Relaxed structures: amorphous Zr63Mo22N10Ni5

A learned potential made each cell by melting and quenching, and DFT then relaxed it at 0 K.

A cell of the glass, with its volume free (22 Mo, 10 N, 5 Ni and 63 Zr atoms), relaxed in r2SCAN:
100
Lattice="12.404 0 0 0 12.404 0 0 0 12.404" pbc="T T T"
Zr 8.679 4.703 0.031
Zr 6.479 11.06 0.029
Mo 3.579 3.38 0.156
Mo 9.367 10.043 0.161
Zr 1.525 1.534 0.293
Zr 0.315 7.478 0.319
Zr 7.167 7.881 0.33
Zr 4.156 8.376 0.325
Zr 11.605 0.012 0.761
Zr 6.789 2.091 0.85
Zr 0.928 4.345 0.958
Zr 1.839 10.353 0.959
N 11.678 2.345 1.272
Zr 4.164 0.421 1.721
Zr 9.541 7.388 1.741
Zr 3.376 5.953 1.906
Mo 9.15 11.692 1.91
Zr 9.549 2.153 2.027
Zr 11.51 9.733 2.203
Mo 4.944 3.637 2.351
Mo 8.033 4.804 2.407
N 11.664 7.501 2.354
Zr 11.048 5.227 2.596
Zr 7.442 9.547 2.555
Mo 1.497 12.307 2.833
N 5.787 1.842 2.869
Mo 2.547 3.004 2.902
Zr 6.041 6.547 3.137
Zr 1.456 7.559 3.083
Zr 4.334 9.475 3.063
Zr 12.381 2.166 3.31
Zr 6.848 0.073 3.452
Mo 11.456 11.944 3.852
Ni 3.887 11.685 4.216
Zr 7.023 3.304 4.319
Zr 1.426 10.065 4.46
Zr 4.31 1.736 4.557
Zr 11.37 7.719 4.552
Mo 9.265 0.665 4.762
Zr 3.879 4.796 4.822
N 10.942 5.535 4.793
Zr 8.731 6.154 4.785
Ni 6.174 10.459 4.84
Zr 0.792 4.946 4.853
Zr 8.888 9.43 5.016
Mo 3.704 7.522 5.077
Zr 10.18 3.467 5.298
Mo 6.16 8.136 5.439
Zr 1.627 0.505 5.608
Mo 11.332 10.575 5.909
Ni 2.426 2.955 5.976
Mo 11.137 0.745 6.344
Mo 5.995 5.634 6.296
Zr 3.664 10.042 6.3
Mo 7.766 1.916 6.513
Zr 5.534 12.269 6.478
Zr 1.34 7.826 6.802
Zr 11.19 5.94 6.948
Zr 8.617 11.504 7.065
Mo 8.04 4.441 7.299
Zr 0.156 2.884 7.448
Zr 5.264 3.006 7.401
Mo 6.395 9.721 7.504
Zr 7.898 7.252 7.778
Zr 2.599 4.953 7.889
Zr 10.805 8.842 7.902
Zr 0.932 10.922 7.91
Zr 4.316 7.639 7.962
Zr 2.934 1.221 8.525
Zr 9.695 1.679 8.588
Ni 10.705 11.421 8.673
N 2.313 7.073 8.774
Zr 6.669 0.458 9.039
Mo 5.713 5.382 9.036
Zr 4.467 10.794 9.227
N 8.878 12.079 9.209
Zr 10.261 4.651 9.305
N 5.163 2.017 9.373
N 11.491 2.796 9.427
Zr 0.267 6.784 9.554
Zr 12.333 0.732 9.799
Zr 8.329 10.096 9.835
Zr 2.315 9.027 10.02
Zr 7.308 3.133 10.101
Mo 4.203 3.658 10.092
Mo 7.708 6.082 10.199
Zr 1.043 3.705 10.311
Zr 5.821 8.286 10.335
Zr 9.858 7.622 10.815
Mo 2.08 11.82 10.813
Zr 2.925 6.145 10.898
Zr 11.872 10.111 10.893
Zr 4.618 1.015 11.257
Zr 8.912 0.393 11.373
N 0.864 5.668 11.45
Zr 10.874 2.708 11.661
Mo 11.223 5.458 11.729
Ni 4.015 10.746 11.875
N 8.714 2.467 12.22
Zr 5.672 5.271 12.269

A cell of the glass, with its volume free (22 Mo, 10 N, 5 Ni and 63 Zr atoms), relaxed in r2SCAN:
100
Lattice="12.4043 0 0 0 12.4043 0 0 0 12.4043" pbc="T T T"
Zr 3.52 11.876 0.044
Zr 10.954 1.793 0.444
Zr 8.035 2.991 0.446
Zr 7.369 6.842 0.374
Zr 3.32 8.453 0.411
Zr 10.523 7.773 0.536
N 5.38 7.753 0.644
Zr 1.867 2.85 0.814
Zr 0.663 9.944 0.85
Zr 4.975 2.669 0.965
Mo 8.54 0.255 1.115
Zr 1.195 6.466 1.22
Mo 0.974 0.268 1.382
Zr 4.506 5.781 1.502
Mo 9.803 5.086 1.806
Zr 8.427 9.869 1.822
Mo 11.968 4.044 1.851
Zr 5.996 11.758 1.941
Mo 3.278 10.479 2.419
Mo 10.63 12.169 2.531
Zr 5.702 8.657 2.645
Zr 7.213 4.526 2.724
Mo 8.817 7.202 2.917
Ni 0.91 8.565 2.853
Zr 3.376 0.84 3.22
Zr 9.518 2.454 3.286
Zr 2.053 4.44 3.383
Mo 6.385 1.621 3.468
Zr 0.377 1.699 3.523
N 6.959 10.307 3.541
Mo 4.701 3.42 3.597
Zr 11.733 6.548 3.672
Zr 2.992 7.388 3.745
Zr 10.724 9.501 3.745
Zr 0.701 11.174 3.82
Zr 8.245 12.004 4.177
Mo 6.266 6.334 4.304
N 9.938 7.593 4.66
Mo 2.877 9.815 4.859
Zr 5.441 11.229 4.928
Zr 7.986 8.882 5.034
Zr 11.615 3.783 5.113
Zr 9.101 5.637 5.297
Ni 0.704 8.541 5.271
N 6.602 0.754 5.407
Mo 2.166 2.82 5.515
Zr 10.792 0.376 5.615
Zr 7.299 3.022 5.656
Mo 2.328 12.403 5.687
Zr 4.331 4.865 5.823
Zr 4.989 8.189 6.048
Zr 1.354 5.946 6.161
Zr 4.692 1.459 6.444
Zr 11.083 7.775 6.567
N 0.697 3.896 6.694
Mo 6.692 6.263 6.789
Mo 0.287 1.794 6.914
Zr 0.505 10.63 7.089
Zr 7.756 0.37 7.227
Mo 2.471 8.513 7.237
Mo 9.645 2.449 7.325
Mo 3.76 10.712 7.377
Ni 8.61 7.726 7.651
Zr 9.594 10.288 7.732
Zr 6.815 9.905 7.871
Mo 5.348 3.691 8.106
Zr 11.578 4.42 8.204
Zr 8.227 4.639 8.228
Zr 2.254 3.829 8.28
Zr 2.012 0.567 8.504
Zr 4.095 6.241 8.57
Zr 11.059 0.263 8.979
N 8.973 1.301 8.958
Zr 0.925 6.851 9.14
Mo 6.888 2.153 9.215
N 0.652 11.319 9.216
Zr 4.77 8.952 9.389
Zr 6.972 7.076 9.534
Zr 5.101 12.093 9.476
Zr 10.155 6.888 9.613
N 4.017 4.216 9.679
N 0.83 4.656 9.78
Zr 11.702 9.631 9.801
Zr 2.269 9.984 9.88
N 9.931 10.895 9.971
Zr 9.509 2.991 10.269
Zr 8.221 12.22 10.385
Zr 0.506 2.612 10.47
Zr 3.675 2.184 10.563
Zr 8.689 9.151 10.67
Zr 5.913 4.392 10.871
Zr 2.635 5.181 11.134
Zr 0.801 12.258 11.206
Ni 8.884 5.396 11.288
Ni 5.037 6.989 11.283
Zr 11.7 5.086 11.456
Mo 0.438 7.772 11.472
Mo 6.139 1.083 11.665
Zr 6.06 9.797 11.991
Zr 10.552 11.187 12.167

A cell of the glass, with its volume free (22 Mo, 10 N, 5 Ni and 63 Zr atoms), relaxed in r2SCAN:
100
Lattice="12.4317 0 0 0 12.4317 0 0 0 12.4317" pbc="T T T"
Mo 1.741 5.346 0.172
Zr 5.693 9.876 0.187
Zr 0.783 8.353 0.348
N 11.419 9.773 0.348
N 1.756 0.724 0.368
Zr 2.888 2.618 0.441
Mo 3.745 7.403 0.512
Zr 0.686 11.213 0.522
Zr 9.894 11.474 0.504
Zr 6.783 6.683 0.693
Zr 6.693 3.283 1.33
Mo 3.29 9.78 1.331
Mo 8.993 4.932 1.401
Zr 5.342 0.48 1.538
Mo 8.1 9.185 1.47
Zr 12.324 1.293 1.556
Zr 11.541 6.143 1.557
Ni 8.173 1.24 1.819
Mo 7.33 11.301 2.058
Mo 10.37 2.894 2.205
Zr 4.408 4.897 2.275
Zr 2.628 0.174 2.387
N 0.294 7.965 2.543
Zr 11.046 9.368 2.543
Zr 0.886 3.956 2.61
Zr 2.074 6.705 2.705
Mo 9.239 7.22 2.928
Zr 5.109 7.993 3.112
N 6.04 3.799 3.424
Zr 1.859 9.403 3.563
Zr 9.562 12.288 3.622
Zr 7.247 5.75 3.755
Zr 4.78 10.961 3.888
Zr 4.755 2.049 4.069
Zr 10.357 4.757 4.105
Ni 6.916 0.387 4.21
Zr 7.939 2.725 4.257
Zr 0.292 11.736 4.29
Mo 1.938 2.358 4.369
Ni 3 4.791 4.436
Zr 7.803 9.219 4.381
N 10.08 8.387 4.458
Zr 12.062 7.318 4.586
Zr 11.617 1.955 4.735
Zr 5.376 4.641 5.492
N 10.978 12.281 5.465
Zr 2.853 7.229 5.642
Mo 2.547 0.535 5.72
Zr 10.386 10.113 5.722
Mo 5.109 9.125 5.769
Zr 0.914 4.561 5.91
N 11.313 5.711 5.89
Zr 9.477 6.987 6.103
Ni 0.433 9.131 6.256
Zr 7.23 11.305 6.268
Mo 4.74 12.246 6.402
Zr 2.662 10.383 6.638
Mo 7.781 4.368 6.661
Zr 9.519 0.842 6.761
Zr 10.425 3.861 6.958
Zr 6.434 7.083 6.97
Zr 6.322 1.934 7.065
Zr 3.553 3.178 7.18
Zr 0.712 2.004 7.602
Zr 12.27 11.587 7.594
Zr 12.157 6.292 7.83
Mo 7.967 8.988 7.874
N 0.038 4.085 8
Mo 10.683 8.641 8.274
Zr 3.676 6.534 8.406
Mo 9.374 10.896 8.411
Zr 5.242 9.917 8.498
Zr 3.427 0.416 8.68
Mo 6.03 4.781 8.656
Zr 1.134 8.7 8.727
Mo 7.172 12.344 8.838
Zr 8.945 6.055 8.999
N 3.944 4.379 9.105
Zr 8.19 2.779 9.334
Zr 1.812 4.173 9.605
Zr 11.216 3.515 9.731
Mo 1.538 11.137 9.8
Zr 10.333 0.46 9.961
Zr 4.866 2.609 10.108
Zr 6.391 7.555 10.231
Zr 11.449 10.109 10.533
Ni 2.095 6.798 10.559
Zr 8.123 10.187 10.671
Zr 0.842 1.206 10.826
Zr 11.895 6.447 10.806
Zr 3.332 9.005 10.791
Mo 7.095 4.544 11.113
Zr 4.419 5.294 11.253
Mo 9.458 5.169 11.435
Zr 6.984 0.62 11.552
Zr 3.455 12.094 11.724
N 7.394 8.493 11.974
Zr 9.644 2.353 12.206
Zr 9.876 8.157 12.24
Mo 12.318 3.816 12.255

A cell of the glass, with its volume free (22 Mo, 10 N, 5 Ni and 63 Zr atoms), relaxed in r2SCAN:
100
Lattice="12.4245 0 0 0 12.4245 0 0 0 12.4245" pbc="T T T"
N 8.896 7.572 0.218
Zr 11.085 6.538 0.578
Zr 2.325 11.016 0.611
Mo 3.935 8.499 0.756
Zr 5.896 1.483 0.896
Zr 11.253 2.23 0.907
Zr 3.467 4.21 0.93
Mo 6.019 5.279 1.237
Zr 9.553 9.358 1.304
Zr 8.439 3.409 1.491
N 10.687 11.173 1.472
Mo 12.418 12.221 1.569
Zr 1.031 8.437 1.724
Ni 3.266 6.495 1.863
N 11.314 8.332 1.94
Zr 6.782 10.855 1.919
Zr 9.334 0.303 2.116
Zr 8.322 6.547 2.069
Mo 0.978 5.396 2.19
Zr 1.361 2.618 2.524
Zr 3.811 0.873 2.783
N 10.022 2.358 2.771
Zr 4.276 10.183 2.915
Zr 5.605 7.46 3.038
Zr 10.812 4.335 3.215
Zr 11.3 10.232 3.44
Zr 6.531 4.093 3.645
Mo 8.026 8.945 3.699
Zr 11.559 7.196 3.759
Zr 6.608 0.776 3.914
N 0.703 8.953 3.911
Zr 1.626 11.154 3.867
Zr 3.553 4.604 3.981
Zr 2.53 7.647 4.207
Zr 11.521 1.214 4.272
Mo 8.879 2.272 4.497
Zr 8.884 11.523 4.943
Zr 0.76 4.506 5.147
Zr 8.692 6.144 5.062
Zr 2.203 1.785 5.438
N 5.262 4.295 5.441
Ni 3.643 9.818 5.404
Mo 4.356 12.103 5.363
Mo 4.937 2.184 5.524
Zr 6.343 9.74 5.678
Zr 0.554 9.02 6.045
Zr 5.56 6.356 6.062
Zr 9.573 8.769 6.157
Mo 11.372 11.265 6.311
Zr 7.249 3.652 6.534
Mo 2.259 6.324 6.51
Zr 10.401 3.707 6.658
Zr 11.431 6.425 6.808
Mo 10.05 0.893 6.924
Zr 6.89 0.469 6.988
Zr 1.97 11.657 7.046
Zr 3.755 4.043 7.14
Mo 0.003 1.672 7.167
Zr 3.458 8.57 7.466
Ni 4.098 0.944 7.619
Mo 8.764 6.488 7.995
Zr 0.977 4.652 8.437
Zr 5.093 10.952 8.36
Mo 5.874 2.892 8.598
Zr 11.46 8.789 8.576
Zr 8.707 10.764 8.561
Ni 1.225 7.43 8.801
Ni 1.484 9.924 8.778
Mo 6.137 5.346 8.92
Mo 3.723 6.402 8.891
Zr 2.037 1.736 9.019
Mo 8.65 4.238 9.027
Zr 6.538 8.135 8.992
Zr 11.89 11.863 8.984
N 6.91 12.071 9.111
Zr 8.361 1.428 9.387
Zr 11.319 2.419 9.702
Zr 11.14 5.843 9.95
N 10.642 10.318 9.92
Zr 5.255 0.942 10.129
N 7.577 9.495 10.212
Mo 2.46 11.808 10.223
Zr 3.501 4.106 10.281
Zr 3.439 9.201 10.56
Zr 9.421 8.718 10.796
Zr 0.213 9.615 11.184
Zr 7.297 11.397 11.247
Zr 8.168 5.987 11.322
Zr 6.431 3.582 11.368
Mo 9.743 3.765 11.361
Mo 0.51 0.489 11.497
Zr 4.925 6.509 11.466
Zr 1.636 6.703 11.494
Zr 10.384 11.683 11.73
Zr 0.632 3.942 11.769
Mo 8.418 1.536 12.057
Zr 2.852 1.575 12.198
N 2.002 8.87 12.236
Mo 4.744 11.421 12.204
Zr 6.729 8.615 12.371

A cell of the glass, with its volume free (22 Mo, 10 N, 5 Ni and 63 Zr atoms), relaxed in r2SCAN:
100
Lattice="12.3851 0 0 0 12.3851 0 0 0 12.3851" pbc="T T T"
Mo 8.972 9.292 0.036
Ni 5.523 0.719 0.097
Zr 1.17 4.032 0.332
Mo 10.545 3.118 0.374
Zr 10.043 11.839 0.562
Zr 10.941 6.7 0.806
Mo 12.082 1.382 1.022
Zr 6.261 10.161 1.029
Mo 0.769 11.487 1.217
Zr 8.776 4.949 1.267
Mo 3.325 10.927 1.257
Ni 7.461 0.074 1.605
Zr 3.801 3.658 1.918
Zr 6.116 5.626 1.875
Zr 6.786 2.664 2.119
N 3.935 5.878 2.051
Zr 4.033 8.083 2.239
Zr 0.694 8.8 2.202
Zr 1.734 6.066 2.286
Zr 8.174 7.866 2.367
Zr 4.717 0.443 2.48
Mo 10.602 9.418 2.465
Zr 1.757 1.485 2.942
Zr 11.348 4.065 2.872
Zr 9.645 1.492 2.986
Zr 8.52 10.757 3.254
Mo 11.825 11.666 3.284
Zr 2.511 10.571 3.843
Zr 5.665 9.905 3.95
Mo 11.268 6.755 3.995
Ni 6.291 7.219 4.091
Mo 7.048 0.531 4.33
Zr 8.338 4.865 4.307
Zr 4.254 5.512 4.333
Mo 5.704 2.659 4.409
N 10.077 3.052 4.424
Mo 1.63 7.47 4.666
Zr 1.173 4.632 4.767
Ni 3.94 8.122 4.991
Mo 4.448 12.326 5.022
Zr 12.057 1.851 5.146
Zr 11.846 9.26 5.14
Zr 8.87 8.039 5.267
Zr 10.222 11.678 5.5
N 9.898 6.18 5.597
Zr 2.954 2.257 5.744
Mo 10.778 4.396 5.788
Zr 8.923 2.064 6.118
Zr 1.241 11.698 6.292
Zr 7.116 10.524 6.376
Zr 6.269 4.332 6.584
Zr 5.831 7.531 6.589
Zr 4.024 10.249 6.735
N 1.148 1.487 6.846
Mo 1.85 8.581 6.911
Zr 5.736 1.066 7.003
Zr 11.861 6.8 7.003
Zr 3.193 5.946 7.354
Mo 9.566 9.42 7.386
Zr 0.816 3.552 7.602
Zr 8.786 5.943 7.664
N 5.779 9.372 7.828
Zr 11.587 0.763 7.972
Mo 10.395 3.557 8.156
N 9.474 1.68 8.312
Mo 4.453 3.059 8.285
Zr 8.499 12.116 8.348
Zr 11.918 9.824 8.388
N 0.819 11.667 8.531
Zr 2.508 0.883 8.642
Mo 5.559 11.288 8.787
Zr 7.547 2.698 8.995
Zr 7.528 8.742 9.033
Mo 2.254 10.241 9.025
Zr 5.838 5.719 9.329
Zr 4.418 8.364 9.339
N 3.52 6.297 9.599
Zr 1.497 7.3 9.577
N 8.044 6.612 9.736
Mo 5.352 1.327 9.98
Zr 2.832 4.186 10.046
Zr 11.805 5.076 10.127
Zr 10.117 7.484 10.13
Mo 9.805 10.555 10.239
Zr 10.036 1.406 10.46
Zr 0.269 2.388 10.591
Zr 8.778 4.711 10.638
Zr 0.444 11.918 10.708
Zr 4.048 11.353 10.932
Zr 7.299 11.418 11.033
Zr 5.535 3.584 11.643
Zr 7.16 7.262 11.723
Zr 11.776 9.374 11.792
Ni 4.865 8.615 12.042
Zr 2.365 9.177 11.951
Zr 7.912 1.885 12.084
Zr 3.754 6.13 12.06
Mo 0.832 6.819 12.055
Zr 2.879 1.527 12.191
N 3.372 3.802 12.163

A cell of the glass, with its volume free (22 Mo, 10 N, 5 Ni and 63 Zr atoms), relaxed in r2SCAN:
100
Lattice="12.4231 0 0 0 12.4231 0 0 0 12.4231" pbc="T T T"
Mo 2.696 3.032 0.067
Zr 9.752 10.685 0.083
N 2.461 11.889 0.149
Zr 7.39 5.557 0.157
N 1.683 9.175 0.209
N 9.563 5.668 0.465
Zr 10.006 1.001 0.708
Mo 4.93 2.497 0.764
Zr 3.682 10.058 0.844
Zr 11.711 6.041 1.003
Zr 7.166 9.009 1.059
Zr 0.528 11.058 1.137
Mo 1.983 5.211 1.232
N 6.088 7.039 1.163
Zr 4.629 5.316 1.318
Zr 6.701 0.288 1.361
N 8.151 2.092 1.401
Zr 0.187 2.631 1.741
Zr 9.546 3.871 1.693
Zr 1.4 8.022 2.13
Zr 2.83 0.432 2.198
Mo 6.708 3.396 2.246
Mo 4.82 8.055 2.417
N 10.632 2.003 2.575
Zr 10.957 8.963 2.674
Mo 8.807 10.837 2.692
Zr 7.112 6.334 3.099
Zr 3.186 3.418 3.21
N 11.915 7.03 3.151
Zr 11.23 0.006 3.499
Zr 8.557 1.456 3.469
Zr 5.835 10.797 3.472
Zr 0.59 5.189 3.683
Mo 3.392 6.392 3.663
Mo 0.822 10.708 3.913
Zr 5.457 1.57 4.005
Zr 3.133 9.526 4.002
Mo 8.003 8.765 4.054
N 3.301 1.424 4.241
Zr 10.966 3.11 4.45
Mo 1.263 1.797 4.455
Mo 8.164 3.982 4.543
Zr 10.165 6.534 4.551
Mo 5.401 4.586 4.759
Zr 0.625 7.719 5.334
Zr 8.391 11.388 5.303
Zr 5.286 7.627 5.379
Zr 3.083 12.045 5.47
Zr 10.77 9.579 5.68
Mo 12.334 0.367 6.035
Ni 11.923 5.155 5.974
Zr 2.684 5.387 6.126
Mo 5.548 10.447 6.11
Zr 7.529 6.19 6.227
Mo 6.205 0.585 6.336
Zr 3.771 2.408 6.35
Zr 9.53 1.474 6.369
Ni 0.853 10.407 6.39
Mo 0.75 2.897 6.566
Mo 6.755 3.263 6.638
Mo 8.218 9.048 6.638
Zr 3.019 9.095 7.065
Zr 9.747 4.358 7.197
N 1.678 7.231 7.329
Mo 5.015 4.854 7.666
Zr 10.632 11.484 7.882
Zr 9.932 7.172 8.021
Zr 0.364 5.602 8.175
Zr 6.093 8.498 8.28
Zr 7.325 11.736 8.278
Zr 1.292 12.296 8.337
Zr 4.225 11.688 8.397
Zr 0.355 8.797 8.551
Zr 11.681 2.088 8.882
Zr 8.413 2.35 8.874
Zr 3.229 6.663 8.855
Zr 2.518 2.969 8.994
Zr 5.574 2.042 9.141
Zr 7.189 5.264 9.369
Zr 9.136 9.647 9.619
Ni 3.741 8.98 9.691
N 5.656 12.307 9.858
Mo 9.913 0.527 10.206
Mo 11.854 6.786 10.34
Ni 7.421 7.712 10.408
Mo 11.808 11.392 10.408
Zr 5.777 10.207 10.742
Zr 4.439 4.533 10.798
Zr 10.004 4.725 10.761
Zr 2.049 10.459 10.818
Zr 7.448 0.027 11.108
Zr 0.719 4.224 11.109
Zr 4.129 0.424 11.495
Zr 0.97 0.95 11.534
Zr 5.15 7.467 11.533
Ni 11.022 2.658 11.571
Zr 2.078 7.192 11.595
Zr 7.606 2.764 11.781
Zr 9.429 7.55 11.856
Zr 11.994 8.848 11.901
